Relaxed surfaces of Te3Ra5Sb4 (P-3m1)

Miller indices refer to the conventional cell with roughly a = 5.1 Å, c = 22.3 Å. A slab's termination, or an adsorbate's site, needn't be the most stable one. Unless it was free, the lattice is the bulk crystal's, which may come from another functional.

A (01-14) slab (15 Ra, 12 Sb and 9 Te atoms), relaxed in r2SCAN+rVV10 with the first 12 atoms held:
36
Lattice="5.1217 0 0 0 28.6485 0 0 0 23.8956" pbc="T T F"
Sb 2.561 16.633 11.443
Sb 0 28.415 11.565
Ra 0 13.915 11.703
Te 2.561 11.371 11.827
Ra 2.561 25.697 11.826
Ra 0 8.83 11.948
Te 0 23.155 11.948
Te 2.561 6.29 12.068
Ra 2.561 20.612 12.07
Ra 0 3.746 12.192
Sb 0 17.895 12.331
Sb 2.561 1.028 12.453
Sb 0 13.918 7.982
Sb 2.561 25.693 8.108
Ra 2.561 11.246 8.321
Te 0 8.714 8.353
Ra 0 23.019 8.439
Ra 2.561 6.143 8.529
Te 2.561 20.492 8.464
Te 0 3.603 8.585
Sb 2.561 15.156 8.597
Ra 0 17.936 8.69
Sb 0 26.931 8.718
Ra 2.561 1.061 8.811
Ra 2.561 16.6 15.085
Sb 0 19.378 15.177
Ra 0 28.373 15.206
Sb 2.561 2.505 15.299
Te 0 14.058 15.31
Ra 2.561 11.518 15.367
Te 2.561 25.817 15.431
Te 0 8.947 15.543
Ra 0 23.29 15.457
Ra 2.561 6.415 15.574
Sb 2.561 20.616 15.788
Sb 0 3.743 15.914

A (01-14) slab with Ra5Sb2Te3 beyond the crystal's formula (20 Ra, 14 Sb and 12 Te atoms), relaxed in r2SCAN+rVV10:
46
Lattice="5.1217 0 0 0 28.6485 0 0 0 27.3781" pbc="T T F"
Sb 0 14.028 8.113
Te 0 8.786 8.333
Ra 2.561 11.344 8.357
Ra 2.561 6.182 8.507
Sb 2.561 15.355 8.489
Te 0 3.609 8.592
Te 2.561 20.754 8.56
Ra 0 23.124 8.66
Ra 2.561 1.038 8.83
Ra 0 18.054 8.805
Sb 0 26.861 9.02
Sb 2.561 16.605 11.277
Sb 0 28.275 11.472
Ra 0 14.005 11.755
Ra 2.561 25.722 11.766
Ra 0 8.886 11.914
Te 2.561 11.444 11.862
Te 2.561 6.337 12.015
Te 0 23.143 12.06
Ra 0 3.784 12.178
Ra 2.561 20.579 12.213
Sb 2.561 1.064 12.396
Sb 0 17.907 12.449
Sb 2.561 2.501 14.929
Sb 0 19.344 14.982
Ra 2.561 16.623 15.2
Ra 0 28.477 15.165
Te 2.561 25.913 15.318
Te 0 14.07 15.364
Te 0 8.964 15.516
Ra 2.561 11.522 15.464
Ra 2.561 6.403 15.623
Ra 0 23.334 15.612
Sb 2.561 20.781 15.906
Sb 0 3.803 16.101
Sb 2.561 22.196 18.358
Ra 0 19.37 18.549
Ra 2.561 2.354 18.573
Ra 2.561 25.932 18.719
Te 2.561 16.799 18.786
Te 0 28.303 18.819
Sb 0 5.053 18.889
Ra 0 14.226 18.871
Ra 0 9.064 19.021
Te 2.561 11.622 19.045
Sb 2.561 6.38 19.266

A (01-14) slab with Ra5Sb2Te3 beyond the crystal's formula (20 Ra, 14 Sb and 12 Te atoms), relaxed in r2SCAN+rVV10:
46
Lattice="5.1217 0 0 0 28.6485 0 0 0 27.1331" pbc="T T F"
Sb 0 5.314 8.059
Te 2.561 17.246 8.202
Ra 2.561 2.626 8.373
Sb 2.561 6.651 8.42
Te 2.561 12.012 8.438
Ra 0 14.493 8.414
Ra 0 19.653 8.363
Te 0 0.086 8.453
Ra 0 9.391 8.663
Ra 2.561 26.158 8.714
Sb 0 23.336 8.863
Sb 2.561 7.941 11.197
Sb 0 24.756 11.325
Ra 2.561 22.223 11.607
Ra 0 5.341 11.693
Ra 2.561 17.063 11.826
Te 0 19.601 11.772
Te 2.561 2.79 11.854
Te 0 14.56 11.906
Ra 0 0.246 12.05
Ra 2.561 11.953 12.054
Sb 0 9.257 12.298
Sb 2.561 26.182 12.305
Sb 0 10.707 14.828
Sb 2.561 27.632 14.835
Ra 2.561 7.995 15.083
Ra 0 24.936 15.079
Te 2.561 22.329 15.227
Te 0 5.451 15.279
Ra 0 19.826 15.307
Ra 2.561 2.9 15.44
Te 2.561 17.289 15.361
Ra 0 14.666 15.526
Sb 2.561 12.133 15.808
Sb 0 0.3 15.936
Sb 2.561 13.553 18.27
Ra 0 10.731 18.419
Ra 2.561 27.498 18.47
Sb 0 1.589 18.713
Te 2.561 8.155 18.68
Ra 2.561 22.396 18.719
Te 0 24.877 18.695
Ra 0 5.615 18.76
Ra 2.561 17.236 18.77
Te 0 19.643 18.931
Sb 2.561 2.927 19.074

A (01-14) slab with Ra3Te3 beyond the crystal's formula (38 Ra, 28 Sb and 24 Te atoms), relaxed in r2SCAN+rVV10:
90
Lattice="5.1217 0 0 0 57.297 0 0 0 27.3781" pbc="T T F"
Sb 0 13.95 8.044
Sb 2.561 25.604 8.117
Sb 2.561 54.529 8.1
Te 0 8.804 8.337
Ra 2.561 11.316 8.349
Te 0 36.953 8.297
Ra 2.561 34.722 8.369
Ra 2.561 6.251 8.502
Sb 2.561 15.221 8.529
Te 2.561 20.46 8.505
Ra 0 22.967 8.476
Te 2.561 49.403 8.501
Ra 0 51.953 8.484
Te 0 3.723 8.559
Te 0 32.006 8.577
Sb 0 55.787 8.609
Ra 0 17.954 8.689
Sb 0 26.84 8.722
Ra 2.561 29.65 8.73
Ra 2.561 1.22 8.758
Ra 0 47.048 8.871
Sb 2.561 45.42 11.274
Sb 2.561 16.61 11.41
Sb 0 28.322 11.486
Sb 0 57.154 11.478
Ra 0 13.961 11.74
Ra 0 37.661 11.676
Ra 2.561 25.637 11.805
Ra 2.561 54.489 11.815
Ra 0 8.881 11.922
Te 2.561 11.426 11.861
Te 2.561 6.349 12.023
Te 0 23.095 11.982
Te 2.561 34.88 11.955
Te 2.561 40.225 12.036
Ra 0 42.549 11.994
Te 0 51.938 11.963
Ra 2.561 20.556 12.109
Ra 0 32.44 12.101
Ra 0 3.803 12.167
Ra 2.561 49.366 12.176
Sb 0 17.84 12.328
Sb 0 46.536 12.301
Sb 2.561 1.09 12.396
Sb 2.561 29.58 12.46
Sb 0 48.125 14.918
Sb 0 19.317 14.982
Sb 2.561 2.568 15.05
Sb 2.561 31.169 15.077
Ra 2.561 16.605 15.211
Ra 0 28.339 15.202
Te 0 37.479 15.342
Ra 2.561 45.264 15.277
Ra 0 57.149 15.269
Te 0 14.059 15.355
Te 2.561 25.767 15.415
Ra 2.561 35.156 15.384
Te 0 42.824 15.423
Te 2.561 54.609 15.396
Te 0 8.982 15.517
Ra 2.561 11.527 15.456
Ra 2.561 6.446 15.638
Ra 0 23.216 15.563
Ra 0 52.067 15.573
Ra 2.561 40.044 15.703
Sb 2.561 20.551 15.9
Sb 2.561 49.383 15.892
Sb 0 3.798 15.969
Sb 0 32.284 16.104
Ra 2.561 30.657 18.507
Ra 0 19.188 18.621
Ra 0 48.055 18.648
Ra 2.561 2.454 18.689
Sb 2.561 50.865 18.656
Sb 0 5.187 18.85
Te 2.561 16.685 18.819
Sb 2.561 21.918 18.769
Te 2.561 45.699 18.801
Ra 0 14.157 18.876
Ra 2.561 25.752 18.895
Te 0 28.302 18.877
Ra 2.561 54.738 18.902
Te 0 57.245 18.873
Ra 0 9.092 19.03
Te 2.561 11.604 19.041
Ra 0 42.983 19.009
Te 2.561 40.752 19.081
Sb 2.561 6.458 19.334
Sb 0 23.176 19.278
Sb 0 52.101 19.261

A (01-14) slab with Ra3Sb2Te beyond the crystal's formula (38 Ra, 30 Sb and 22 Te atoms), relaxed in r2SCAN+rVV10:
90
Lattice="5.1217 0 0 0 57.297 0 0 0 27.3781" pbc="T T F"
Sb 2.561 25.442 7.929
Sb 0 13.885 8.02
Te 0 8.754 8.343
Ra 2.561 11.258 8.34
Ra 0 22.853 8.309
Sb 2.561 54.476 8.289
Te 2.561 20.349 8.379
Sb 0 26.784 8.382
Ra 2.561 6.206 8.527
Sb 2.561 15.154 8.502
Te 0 32.121 8.485
Te 0 3.683 8.605
Ra 0 17.866 8.607
Ra 2.561 34.308 8.682
Ra 0 51.828 8.685
Sb 0 55.764 8.729
Ra 2.561 1.182 8.837
Ra 2.561 29.407 8.785
Te 2.561 49.356 8.762
Ra 0 46.793 8.852
Sb 2.561 44.175 9.118
Sb 0 28.076 11.039
Ra 0 42.523 11.339
Sb 2.561 16.561 11.36
Ra 2.561 25.571 11.591
Sb 0 57.169 11.58
Ra 0 13.925 11.718
Te 2.561 39.903 11.72
Sb 2.561 45.192 11.697
Te 0 23.012 11.806
Ra 0 8.863 11.928
Te 2.561 11.4 11.854
Te 2.561 6.341 12.048
Ra 2.561 20.505 11.985
Te 2.561 34.909 12.004
Ra 2.561 54.518 11.994
Ra 0 3.804 12.211
Ra 0 32.186 12.199
Ra 0 37.469 12.216
Te 0 52.016 12.171
Sb 0 17.799 12.259
Sb 0 46.642 12.353
Ra 2.561 49.465 12.377
Sb 2.561 1.111 12.48
Sb 2.561 29.637 12.563
Sb 0 48.068 14.815
Sb 0 19.297 14.898
Ra 0 28.24 15.001
Sb 2.561 31.063 15.025
Sb 2.561 2.609 15.119
Ra 2.561 16.604 15.167
Te 2.561 25.688 15.207
Ra 2.561 40.236 15.162
Ra 2.561 45.519 15.18
Te 0 14.066 15.331
Ra 0 23.187 15.385
Te 0 42.795 15.374
Ra 0 57.2 15.393
Te 0 9.008 15.524
Ra 2.561 11.545 15.45
Te 2.561 54.693 15.572
Ra 2.561 6.483 15.66
Sb 0 32.512 15.681
Te 0 37.801 15.658
Sb 2.561 20.536 15.798
Ra 0 52.134 15.787
Sb 0 3.847 16.018
Ra 2.561 35.182 16.039
Sb 2.561 49.629 16.339
Sb 0 33.53 18.26
Ra 0 19.226 18.542
Ra 2.561 30.912 18.526
Sb 2.561 21.94 18.649
Te 0 28.349 18.616
Ra 0 48.298 18.593
Ra 2.561 25.877 18.693
Ra 0 43.397 18.696
Ra 2.561 2.542 18.771
Te 2.561 16.724 18.774
Sb 0 5.254 18.876
Ra 0 14.202 18.851
Te 2.561 45.584 18.893
Te 0 0.059 19
Ra 0 9.149 19.038
Te 2.561 11.654 19.035
Sb 2.561 50.921 18.996
Sb 0 23.229 19.089
Ra 2.561 54.851 19.069
Sb 2.561 6.523 19.358
Sb 0 52.263 19.449

A (01-14) slab with Ra4Sb2Te4 beyond the crystal's formula (19 Ra, 14 Sb and 13 Te atoms), relaxed in r2SCAN+rVV10:
46
Lattice="5.1217 0 0 0 28.6485 0 0 0 30.0911" pbc="T T F"
Te 2.561 11.096 7.925
Ra 0 8.86 8.019
Te 2.561 6.184 8.256
Ra 0 3.789 8.435
Sb 2.561 1.178 8.907
Sb 0 19.529 11.07
Ra 2.561 11.784 11.266
Ra 0 28.283 11.323
Sb 2.561 2.362 11.364
Te 0 14.353 11.504
Ra 2.561 16.69 11.467
Te 0 9.133 11.644
Te 2.561 25.791 11.599
Ra 2.561 6.683 11.732
Ra 0 23.352 11.812
Sb 2.561 20.61 11.857
Sb 0 3.778 12.049
Sb 0 5.349 14.528
Sb 2.561 22.048 14.466
Ra 0 19.314 14.93
Te 0 0 15.046
Ra 2.561 2.538 14.965
Ra 0 14.324 15.046
Te 2.561 16.878 15.004
Te 2.561 11.77 15.087
Ra 2.561 26.11 15.126
Ra 0 9.334 15.161
Sb 2.561 6.601 15.625
Sb 0 23.3 15.563
Sb 0 24.871 18.042
Sb 2.561 8.038 18.234
Ra 0 5.296 18.28
Te 0 19.516 18.447
Ra 2.561 21.966 18.359
Te 2.561 2.858 18.492
Ra 2.561 11.958 18.624
Te 0 14.296 18.587
Sb 2.561 26.286 18.727
Ra 0 0.366 18.768
Ra 2.561 16.864 18.825
Sb 0 9.12 19.021
Sb 2.561 27.47 21.184
Ra 0 24.86 21.656
Te 2.561 22.464 21.835
Ra 0 19.788 22.072
Te 2.561 17.553 22.167

A (01-14) slab with Ra6Sb8Te2 beyond the crystal's formula (36 Ra, 32 Sb and 20 Te atoms), relaxed in r2SCAN+rVV10:
88
Lattice="5.1217 0 0 0 57.297 0 0 0 27.3781" pbc="T T F"
Sb 2.561 53.885 7.556
Sb 0 14.686 7.892
Sb 0 42.382 7.925
Ra 0 51.314 7.989
Sb 0 55.224 7.986
Te 2.561 48.826 8.105
Ra 2.561 39.775 8.31
Te 0 37.283 8.383
Sb 2.561 43.662 8.359
Ra 0 46.358 8.397
Ra 2.561 0.391 8.511
Sb 2.561 25.814 8.629
Ra 2.561 34.754 8.636
Te 0 32.251 8.791
Sb 2.561 15.361 8.97
Sb 0 27.099 9.045
Te 2.561 20.764 9.138
Ra 0 23.199 9.067
Ra 2.561 29.777 9.089
Ra 0 18.29 9.153
Sb 0 56.598 10.608
Sb 2.561 45.125 11.181
Ra 2.561 54.131 11.234
Te 0 51.573 11.474
Sb 2.561 16.759 11.604
Ra 0 42.511 11.616
Ra 0 13.87 11.704
Ra 2.561 49.076 11.708
Te 2.561 40 11.82
Te 2.561 11.407 11.895
Sb 0 28.501 11.871
Te 2.561 6.375 12.019
Ra 0 8.908 11.992
Ra 0 37.476 11.966
Sb 0 46.385 12.047
Sb 2.561 1.181 12.145
Ra 0 3.928 12.164
Te 2.561 34.966 12.154
Ra 2.561 25.855 12.334
Ra 0 32.443 12.395
Te 0 23.351 12.558
Sb 0 17.987 12.711
Sb 2.561 29.762 12.731
Ra 2.561 20.767 12.831
Ra 0 56.938 14.547
Sb 0 47.943 14.647
Sb 2.561 2.421 14.667
Te 2.561 54.353 14.82
Ra 2.561 45.262 14.983
Ra 0 51.85 15.044
Ra 2.561 16.48 15.214
Sb 0 19.227 15.234
Te 0 42.739 15.224
Sb 2.561 31.32 15.331
Ra 2.561 11.5 15.386
Te 0 14.033 15.359
Ra 2.561 40.228 15.412
Te 0 9.001 15.483
Sb 2.561 49.204 15.507
Te 0 37.705 15.558
Ra 2.561 6.537 15.674
Ra 0 28.629 15.67
Sb 0 3.648 15.774
Ra 2.561 35.194 15.762
Te 2.561 26.132 15.904
Ra 0 23.574 16.144
Sb 0 32.58 16.197
Sb 2.561 21.107 16.77
Ra 2.561 2.118 18.225
Te 0 56.941 18.24
Ra 0 47.928 18.289
Sb 2.561 50.606 18.333
Ra 2.561 54.505 18.311
Sb 0 5.047 18.408
Te 2.561 45.454 18.587
Ra 0 42.951 18.742
Sb 0 51.891 18.749
Ra 0 20.017 18.867
Ra 2.561 31.346 18.981
Sb 0 34.042 19.019
Te 2.561 40.421 18.995
Ra 0 37.93 19.068
Te 0 28.879 19.273
Sb 2.561 22.481 19.392
Ra 2.561 26.391 19.389
Sb 2.561 5.721 19.486
Sb 2.561 35.323 19.453
Sb 0 23.819 19.822

A (01-14) slab with Ra3Sb2Te beyond the crystal's formula (18 Ra, 14 Sb and 10 Te atoms), relaxed in r2SCAN+rVV10:
42
Lattice="5.1217 0 0 0 28.6485 0 0 0 27.3781" pbc="T T F"
Sb 0 13.659 7.892
Sb 2.561 15.016 8.228
Ra 2.561 11.079 8.314
Te 0 8.62 8.387
Ra 2.561 6.093 8.656
Ra 2.561 1.097 8.848
Te 0 3.618 8.768
Ra 0 17.45 8.804
Sb 0 27.15 9.207
Sb 2.561 16.358 10.882
Ra 0 13.9 11.606
Ra 2.561 25.553 11.674
Sb 0 28.292 11.696
Te 2.561 11.369 11.804
Ra 0 8.846 11.979
Te 0 23.078 12.059
Te 2.561 6.345 12.169
Ra 2.561 20.666 12.242
Sb 2.561 1.085 12.332
Ra 0 3.812 12.397
Sb 0 18.034 12.553
Sb 2.561 2.374 14.825
Ra 2.561 16.596 14.981
Sb 0 19.323 15.046
Ra 0 28.391 15.136
Te 0 14.063 15.209
Te 2.561 25.978 15.32
Ra 2.561 11.562 15.399
Te 0 9.039 15.574
Sb 2.561 20.765 15.682
Ra 0 23.504 15.704
Ra 2.561 6.507 15.772
Sb 0 4.049 16.496
Sb 2.561 21.906 18.171
Ra 0 19.311 18.53
Ra 2.561 2.957 18.574
Te 2.561 16.79 18.61
Ra 0 14.315 18.722
Te 2.561 11.788 18.991
Ra 0 9.329 19.064
Sb 0 5.392 19.15
Sb 2.561 6.749 19.486
